Relaxed structures: P-6m2 ZrTe(10-10) on R-3c ZnCO3(10-14)

7 cells of ZrTe(10-10) on 3 of ZnCO3(10-14), with [1-21-6] along [3-2-1-1]; the film is strained by +1.2% and −2.1% in the plane and +0.3% along its normal. The learned potential PET-MAD placed the film on the substrate, for up to three pairs of terminations. DFT then relaxed up to 6 Å on each side of the interface, with the rest of the substrate held and the rest of the film rigid, and the same atoms of each slab alone.

The interface (42 C, 126 O, 28 Te, 42 Zn and 28 Zr atoms), relaxed in r2SCAN+rVV10:
266
Lattice="4.6472 7.2952 0 -9.2945 7.2952 0 0 0 44.8" pbc="T T F"
O -1.596 1.397 6.701
O -3.056 5.045 6.702
O 1.591 5.045 6.702
O -6.243 8.693 6.701
O -1.596 8.693 6.701
O -3.056 12.341 6.702
O 1.088 2.249 7.321
O -5.739 5.896 7.319
O -1.092 5.896 7.319
O 3.555 5.896 7.319
O -3.56 9.544 7.321
O 1.088 9.544 7.321
C -2.261 2.235 7.368
C -7.038 5.883 7.367
C -2.391 5.883 7.367
C 2.257 5.883 7.367
C -6.908 9.53 7.368
C -2.261 9.53 7.368
Zn -0.049 0.435 7.535
Zn -4.604 4.083 7.535
Zn 0.043 4.083 7.535
Zn -4.696 7.73 7.535
Zn -0.049 7.73 7.535
Zn -4.604 11.378 7.535
O -1.66 3.118 8.132
O -7.638 6.766 8.132
O -2.991 6.766 8.132
O 1.656 6.766 8.132
O -6.307 10.413 8.132
O -1.66 10.413 8.132
O -0.663 0.772 9.461
O -3.986 4.419 9.46
O 0.661 4.419 9.46
O -5.31 8.067 9.461
O -0.663 8.067 9.461
O -3.986 11.714 9.46
Zn -2.304 3.419 10.141
O -5.923 5.256 10.149
O -1.276 5.256 10.149
Zn -6.993 7.067 10.142
Zn -2.346 7.067 10.142
Zn 2.301 7.067 10.142
O -8.02 8.904 10.15
O -3.373 8.904 10.15
O 1.275 8.904 10.15
Zn -6.951 10.714 10.141
Zn -2.304 10.714 10.141
O -5.923 12.552 10.149
C -0.008 1.608 10.184
C -4.64 5.255 10.183
C 0.007 5.255 10.183
C -4.655 8.903 10.184
C -0.008 8.903 10.184
C -4.64 12.55 10.183
O -0.642 2.437 10.927
O -4.006 6.084 10.927
O 0.641 6.084 10.927
O -5.29 9.732 10.927
O -0.642 9.732 10.927
O -4.006 13.379 10.927
O -2.968 3.751 12.142
O 1.679 3.751 12.142
O -6.326 7.399 12.142
O -1.679 7.399 12.142
O 2.968 7.399 12.142
O -2.968 11.046 12.142
Zn 0 2.749 12.898
O -5.681 4.572 12.898
C -2.324 4.572 12.898
O -1.034 4.572 12.898
C 2.324 4.572 12.898
Zn -4.647 6.396 12.898
Zn 0 6.396 12.898
O -8.26 8.22 12.898
C -6.971 8.22 12.898
O -3.613 8.22 12.898
C -2.324 8.22 12.898
O 1.034 8.22 12.898
C 2.324 8.22 12.898
Zn -4.647 10.044 12.898
Zn 0 10.044 12.898
O -5.681 11.868 12.898
C -2.324 11.868 12.898
Zn -4.647 13.691 12.898
O -1.679 1.746 13.655
O -2.968 5.394 13.655
O 1.679 5.394 13.655
O -6.326 9.041 13.655
O -1.679 9.041 13.655
O -2.968 12.689 13.655
O 0.645 3.064 14.868
O -5.292 6.711 14.868
O -0.645 6.711 14.868
O 4.003 6.711 14.868
O -4.003 10.359 14.868
O 0.645 10.359 14.868
C 0 0.238 15.625
Zn -2.324 2.062 15.625
C -4.647 3.885 15.625
O -1.29 3.885 15.625
C 0 3.885 15.625
Zn -6.971 5.709 15.625
Zn -2.324 5.709 15.625
Zn 2.324 5.709 15.625
O -8.005 7.533 15.625
C -4.647 7.533 15.625
O -3.358 7.533 15.625
C 0 7.533 15.625
O 1.289 7.533 15.625
Zn -6.971 9.357 15.625
Zn -2.324 9.357 15.625
O -5.937 11.18 15.625
C -4.647 11.18 15.625
O -1.29 11.18 15.625
O -0.645 1.059 16.381
O -4.003 4.707 16.381
O 0.645 4.707 16.381
O -5.292 8.354 16.381
O -0.645 8.354 16.381
O -4.003 12.002 16.381
O -2.968 2.377 17.595
O -6.326 6.024 17.595
O -1.679 6.024 17.595
O 2.968 6.024 17.595
O -7.616 9.672 17.595
O -2.968 9.672 17.595
Zn 0 1.374 18.351
C -2.324 3.198 18.351
O -1.034 3.198 18.351
Zn -4.647 5.022 18.351
Zn 0 5.022 18.351
O -8.26 6.846 18.351
C -6.971 6.846 18.351
O -3.613 6.846 18.351
C -2.324 6.846 18.351
O 1.034 6.846 18.351
C 2.324 6.846 18.351
Zn -4.647 8.669 18.351
Zn 0 8.669 18.351
C -6.971 10.493 18.351
O -5.681 10.493 18.351
C -2.324 10.493 18.351
O -1.034 10.493 18.351
Zn -4.647 12.317 18.351
O -2.968 4.02 19.108
O 1.679 4.02 19.108
O -6.326 7.667 19.108
O -1.679 7.667 19.108
O 2.968 7.667 19.108
O -2.968 11.315 19.108
O 0.637 1.68 20.321
O -5.293 5.324 20.312
O -0.633 5.327 20.322
O -4.007 8.975 20.316
O 0.638 8.979 20.317
O -5.295 12.629 20.32
O -1.281 2.507 21.092
C 0.002 2.505 21.07
Zn -2.303 4.346 21.097
Zn 2.338 4.343 21.102
C -4.655 6.156 21.053
O -3.373 6.16 21.085
C -0.003 6.156 21.074
O 1.283 6.152 21.1
Zn -6.994 7.993 21.101
Zn -2.334 7.988 21.098
Zn 2.301 7.992 21.106
O -5.923 9.804 21.089
C -4.639 9.805 21.062
O -1.283 9.808 21.089
C 0.001 9.809 21.058
Zn -2.307 11.645 21.098
C -4.658 13.455 21.068
O -3.374 13.45 21.096
O 0.655 3.336 21.801
O -3.995 3.352 21.782
O -5.306 6.992 21.782
O -0.65 6.993 21.801
O 3.986 6.993 21.797
O -3.985 10.641 21.788
O -1.656 4.626 23.084
O -7.652 8.282 23.1
O -2.992 8.281 23.081
O 1.634 8.309 23.094
O -6.311 11.933 23.114
O -1.663 11.936 23.106
Zn -0.028 0.024 23.739
Zn -4.628 3.672 23.703
Zn 0.032 3.654 23.732
Zn -4.681 7.311 23.698
Zn -4.623 10.96 23.695
C -2.257 5.514 23.833
Zn -0.029 7.327 23.752
C -2.398 9.164 23.846
C -2.405 1.892 23.851
O -1.107 1.869 23.896
C -6.912 5.515 23.875
O -3.555 5.507 23.871
O 1.078 5.494 23.927
C 2.376 5.525 23.864
C -7.041 9.156 23.861
O -5.744 9.153 23.869
O -1.101 9.161 23.896
O -3.562 12.79 23.932
O -3.064 2.74 24.515
O -6.24 6.361 24.527
O -1.601 6.356 24.502
O 3.038 6.389 24.499
O -3.076 9.998 24.503
O 1.589 2.678 24.557
Te -8.427 7.069 27.217
Te 0.232 8.083 27.197
Te -1.065 2.92 27.258
Te 2.226 4.964 27.313
Te -3.117 6.016 27.31
Te -5.065 9.151 27.26
Te -1.728 11.24 27.259
Zr -3.741 3.408 28.506
Zr -0.434 5.502 28.518
Zr -5.754 6.551 28.51
Zr 2.885 7.591 28.498
Zr -2.417 8.624 28.505
Zr -7.726 9.661 28.512
Zr -4.407 11.753 28.506
Te -0.1 1.331 30.643
Te 1.231 6.545 30.646
Te -4.083 7.585 30.649
Te -0.759 9.666 30.641
Te -2.755 12.796 30.645
Te -2.091 4.456 30.653
Te -6.07 10.71 30.651
Zr 0.567 3.937 31.745
Zr -4.747 4.979 31.743
Zr -1.427 7.063 31.743
Zr -6.738 8.106 31.744
Zr 1.895 9.146 31.743
Zr -3.414 10.189 31.741
Zr -5.41 13.317 31.742
Te -1.095 2.894 33.926
Te 2.225 4.979 33.926
Te -3.086 6.021 33.926
Te -8.398 7.063 33.926
Te 0.233 8.105 33.926
Te -5.078 9.148 33.926
Te -1.759 11.232 33.926
Zr -3.748 3.416 35.059
Zr -0.428 5.5 35.059
Zr -5.739 6.543 35.059
Zr 2.891 7.585 35.059
Zr -2.42 8.627 35.059
Zr -7.731 9.669 35.059
Zr -4.412 11.753 35.059
Te -0.098 1.337 37.255
Te -2.09 4.464 37.255
Te 1.23 6.548 37.255
Te -4.081 7.59 37.255
Te -0.762 9.675 37.255
Te -6.073 10.717 37.255
Te -2.753 12.801 37.255
Zr 0.567 3.944 38.053
Zr -4.745 4.987 38.053
Zr -1.425 7.071 38.053
Zr -6.736 8.113 38.053
Zr 1.894 9.155 38.053
Zr -3.417 10.197 38.053
Zr -5.408 13.324 38.053

The strained slab of P-6m2 ZrTe(10-10) alone (28 Te and 28 Zr atoms), relaxed in r2SCAN+rVV10:
56
Lattice="4.6472 7.2952 0 -9.2945 7.2952 0 0 0 24" pbc="T T F"
Te -1.111 2.874 6.617
Te 2.208 4.958 6.617
Te -3.103 6 6.617
Te -8.414 7.042 6.617
Te 0.217 8.085 6.617
Te -5.095 9.127 6.617
Te -1.775 11.211 6.617
Zr -3.767 3.396 7.878
Zr -0.448 5.48 7.878
Zr -5.758 6.521 7.878
Zr 2.872 7.564 7.878
Zr -2.439 8.606 7.878
Zr -7.75 9.647 7.878
Zr -4.43 11.732 7.878
Te -0.115 1.31 10.015
Te -2.107 4.436 10.015
Te 1.213 6.52 10.015
Te -4.098 7.563 10.014
Te -0.779 9.647 10.014
Te -6.09 10.689 10.015
Te -2.771 12.773 10.015
Zr 0.549 3.915 11.11
Zr -4.762 4.957 11.11
Zr -1.443 7.042 11.11
Zr -6.754 8.084 11.11
Zr 1.877 9.126 11.11
Zr -3.434 10.168 11.11
Zr -5.426 13.294 11.11
Te -1.111 2.873 13.297
Te 2.208 4.957 13.297
Te -3.103 5.999 13.297
Te -8.414 7.041 13.297
Te 0.217 8.083 13.297
Te -5.094 9.126 13.297
Te -1.775 11.21 13.297
Zr -3.764 3.394 14.43
Zr -0.445 5.478 14.43
Zr -5.756 6.521 14.43
Zr 2.875 7.563 14.43
Zr -2.436 8.605 14.43
Zr -7.748 9.647 14.43
Zr -4.428 11.731 14.43
Te -0.114 1.315 16.626
Te -2.106 4.442 16.626
Te 1.213 6.526 16.626
Te -4.098 7.568 16.626
Te -0.778 9.652 16.626
Te -6.089 10.695 16.626
Te -2.77 12.779 16.626
Zr 0.55 3.922 17.424
Zr -4.761 4.965 17.424
Zr -1.441 7.049 17.424
Zr -6.753 8.091 17.424
Zr 1.878 9.133 17.424
Zr -3.433 10.175 17.424
Zr -5.425 13.302 17.424
